Relaxed structures from a DFT study of interstitial H in Si3N4 (P63/m)

They can include metastable forms, forms that only their symmetry keeps from distorting, and reference structures, such as a clean host or a free molecule. Many lattices were held, and may come from another functional. Learned potentials proposed many of the starting structures, and made any amorphous part.

A supercell with the defect (1 H, 48 N and 36 Si atoms, charge -1), relaxed in HSE06:
85
Lattice="3.8027 -6.5865 -5.8122 3.8027 6.5865 -5.8122 7.6055 0 5.8122" pbc="T T T"
N 6.203 -1.88 -9.409
N 10.046 -0.182 -9.444
N 6.588 2.166 -9.444
Si 5.387 -1.494 -7.973
Si 9.986 -1.174 -8.018
Si 7.392 2.671 -7.989
Si 7.818 -2.662 -6.586
N 9.988 -0.216 -6.554
N 6.222 -1.974 -6.532
Si 5.187 1.158 -6.534
Si 9.815 1.509 -6.543
N 6.604 2.162 -6.533
N 5.18 -4.619 -5.089
Si 3.592 -3.921 -5.085
N 3.802 -2.205 -5.078
N 8.615 -2.164 -5.105
N 11.405 -2.2 -5.088
Si 5.393 -1.524 -5.082
Si 12.996 -1.507 -5.085
Si 10.026 -1.16 -5.098
N 5.222 0.199 -5.079
N 12.789 0.221 -5.085
N 8.987 1.962 -5.087
Si 7.405 2.684 -5.086
N 7.666 4.395 -5.089
N 4.957 4.451 -5.084
Si 6.309 5.46 -5.086
Si 3.931 3.882 -3.795
N 7.607 -4.371 -3.65
Si 6.023 -5.058 -3.635
N 10.394 -4.402 -3.637
Si 7.817 -2.663 -3.648
N 6.226 -1.975 -3.63
N 2.371 -0.242 -3.618
N 9.998 -0.213 -3.635
Si 5.2 1.145 -3.62
Si 12.778 1.157 -3.626
Si 9.818 1.517 -3.631
N 3.814 2.135 -3.556
N 6.604 2.166 -3.637
N 11.401 2.198 -3.638
N 5.18 -4.615 -2.183
Si 11.204 -3.912 -2.18
N 3.8 -2.202 -2.171
N 8.624 -2.183 -2.184
N 11.407 -2.197 -2.166
Si 5.394 -1.528 -2.174
Si 2.387 -1.187 -2.152
Si 10.026 -1.165 -2.18
N 5.248 0.193 -2.169
N 12.809 0.218 -2.167
N 8.978 1.961 -2.176
Si 7.399 2.683 -2.185
N 4.783 4.406 -2.241
N 7.594 4.399 -2.199
Si 9.18 5.106 -2.201
N 12.4 4.388 -2.111
N 11.412 2.147 -0.79
N 10.004 4.718 -0.766
Si 8.98 -5.43 -0.731
N 7.6 -4.394 -0.737
N 10.388 -4.414 -0.728
Si 7.824 -2.684 -0.719
N 6.25 -1.969 -0.73
N 2.448 -0.188 -0.733
N 9.982 -0.233 -0.72
Si 5.188 1.162 -0.733
Si 2.227 1.526 -0.73
Si 9.826 1.494 -0.728
N 3.812 2.206 -0.717
N 6.594 2.182 -0.731
Si 11.535 3.889 -0.56
N 8.621 -2.199 0.746
Si 5.436 -1.51 0.725
Si 10.017 -1.176 0.738
N 5.228 0.216 0.722
N 8.979 1.932 0.732
Si 7.409 2.671 0.723
H 10.719 3.427 0.729
Si 7.821 -2.673 2.234
N 6.244 -1.949 2.183
Si 5.181 1.176 2.168
Si 9.829 1.483 2.19
N 5.191 0.239 3.612
N 8.978 1.957 3.634

A supercell with the defect (1 H, 48 N and 36 Si atoms, charge -1), relaxed in PBEsol:
85
Lattice="3.8027 -6.5865 -5.8122 3.8027 6.5865 -5.8122 7.6055 0 5.8122" pbc="T T T"
N 6.217 -1.883 -9.404
N 10.053 -0.169 -9.443
N 6.573 2.162 -9.443
Si 5.393 -1.505 -7.968
Si 9.994 -1.163 -8.018
Si 7.376 2.672 -7.988
Si 7.835 -2.663 -6.586
N 9.991 -0.204 -6.554
N 6.232 -1.985 -6.529
Si 5.177 1.148 -6.533
Si 9.808 1.523 -6.543
N 6.591 2.158 -6.532
N 5.169 -4.61 -5.09
Si 3.576 -3.919 -5.084
N 3.802 -2.205 -5.077
N 8.63 -2.16 -5.107
N 11.409 -2.201 -5.087
Si 5.398 -1.538 -5.08
Si 13.009 -1.524 -5.085
Si 10.038 -1.147 -5.097
N 5.215 0.187 -5.08
N 12.782 0.206 -5.086
N 8.977 1.972 -5.088
Si 7.389 2.687 -5.085
N 4.974 4.448 -5.083
N 7.668 4.395 -5.088
Si 6.322 5.473 -5.085
Si 3.947 3.881 -3.792
N 7.606 -4.37 -3.653
Si 6.016 -5.043 -3.635
N 10.38 -4.404 -3.636
Si 7.833 -2.663 -3.649
N 6.235 -1.985 -3.629
N 2.373 -0.231 -3.616
N 10.003 -0.199 -3.635
Si 5.191 1.133 -3.62
Si 12.767 1.144 -3.627
Si 9.812 1.531 -3.632
N 6.591 2.163 -3.637
N 11.401 2.198 -3.642
N 3.813 2.137 -3.548
N 5.17 -4.604 -2.184
Si 11.187 -3.911 -2.179
N 3.8 -2.201 -2.17
N 8.639 -2.182 -2.185
N 11.408 -2.197 -2.165
Si 5.4 -1.542 -2.173
Si 2.394 -1.177 -2.151
Si 10.036 -1.152 -2.181
N 5.247 0.18 -2.17
N 12.801 0.207 -2.166
N 8.968 1.97 -2.177
Si 7.383 2.685 -2.184
N 4.796 4.405 -2.245
N 7.595 4.4 -2.198
Si 9.185 5.094 -2.205
N 12.412 4.387 -2.107
N 11.41 2.151 -0.799
N 10.018 4.717 -0.77
Si 8.97 -5.444 -0.731
N 7.599 -4.394 -0.739
N 10.373 -4.417 -0.727
Si 7.841 -2.687 -0.721
N 6.262 -1.979 -0.73
N 2.455 -0.175 -0.732
N 9.985 -0.22 -0.719
Si 5.178 1.15 -0.734
Si 2.22 1.54 -0.73
Si 9.818 1.507 -0.729
N 3.812 2.207 -0.716
N 6.579 2.18 -0.729
Si 11.55 3.89 -0.563
N 8.636 -2.198 0.746
Si 5.446 -1.523 0.724
Si 10.026 -1.164 0.739
N 5.223 0.203 0.721
N 8.971 1.942 0.732
Si 7.394 2.673 0.723
H 10.716 3.415 0.729
Si 7.838 -2.675 2.234
N 6.256 -1.958 2.183
Si 5.169 1.165 2.166
Si 9.821 1.496 2.191
N 5.182 0.227 3.61
N 8.967 1.966 3.634

A supercell with the defect (1 H, 48 N and 36 Si atoms, charge -1), relaxed in RPBE:
85
Lattice="3.8027 -6.5865 -5.8122 3.8027 6.5865 -5.8122 7.6055 0 5.8122" pbc="T T T"
N 6.219 -1.875 -9.405
N 10.049 -0.172 -9.443
N 6.577 2.159 -9.443
Si 5.394 -1.502 -7.969
Si 9.992 -1.165 -8.018
Si 7.378 2.671 -7.988
Si 7.833 -2.661 -6.586
N 9.987 -0.206 -6.554
N 6.232 -1.98 -6.53
Si 5.18 1.149 -6.533
Si 9.808 1.519 -6.544
N 6.595 2.155 -6.531
N 5.168 -4.616 -5.09
Si 3.578 -3.921 -5.084
N 3.802 -2.206 -5.077
N 8.626 -2.157 -5.107
N 11.41 -2.201 -5.087
Si 5.398 -1.535 -5.081
Si 13.009 -1.519 -5.086
Si 10.036 -1.149 -5.097
N 5.219 0.189 -5.08
N 12.784 0.209 -5.086
N 8.976 1.966 -5.088
Si 7.391 2.685 -5.085
N 7.669 4.394 -5.088
N 4.971 4.45 -5.083
Si 6.32 5.472 -5.085
Si 3.944 3.881 -3.794
N 7.605 -4.37 -3.653
Si 6.016 -5.047 -3.635
N 10.383 -4.406 -3.636
Si 7.83 -2.661 -3.649
N 6.235 -1.981 -3.629
N 2.368 -0.234 -3.616
N 9.999 -0.202 -3.634
Si 5.193 1.134 -3.62
Si 12.769 1.146 -3.626
Si 9.811 1.528 -3.631
N 6.594 2.161 -3.637
N 11.4 2.199 -3.642
N 3.812 2.136 -3.547
N 5.169 -4.61 -2.184
Si 11.19 -3.912 -2.179
N 3.8 -2.202 -2.171
N 8.635 -2.179 -2.185
N 11.409 -2.197 -2.166
Si 5.4 -1.54 -2.173
Si 2.391 -1.179 -2.151
Si 10.034 -1.154 -2.181
N 5.252 0.182 -2.17
N 12.804 0.209 -2.166
N 8.968 1.966 -2.177
Si 7.385 2.684 -2.184
N 4.792 4.407 -2.246
N 7.596 4.399 -2.197
Si 9.185 5.098 -2.204
N 12.409 4.389 -2.106
N 11.41 2.15 -0.799
N 10.021 4.725 -0.77
Si 8.971 -5.442 -0.731
N 7.598 -4.394 -0.739
N 10.377 -4.42 -0.727
Si 7.838 -2.685 -0.721
N 6.262 -1.973 -0.73
N 2.452 -0.178 -0.732
N 9.98 -0.223 -0.719
Si 5.181 1.152 -0.734
Si 2.22 1.537 -0.731
Si 9.818 1.504 -0.729
N 3.811 2.207 -0.715
N 6.582 2.178 -0.729
Si 11.546 3.89 -0.561
N 8.632 -2.197 0.746
Si 5.446 -1.52 0.725
Si 10.023 -1.166 0.739
N 5.228 0.205 0.721
N 8.968 1.935 0.732
Si 7.396 2.672 0.723
H 10.72 3.423 0.729
Si 7.835 -2.674 2.235
N 6.257 -1.952 2.183
Si 5.172 1.167 2.166
Si 9.821 1.492 2.19
N 5.185 0.23 3.61
N 8.966 1.961 3.633
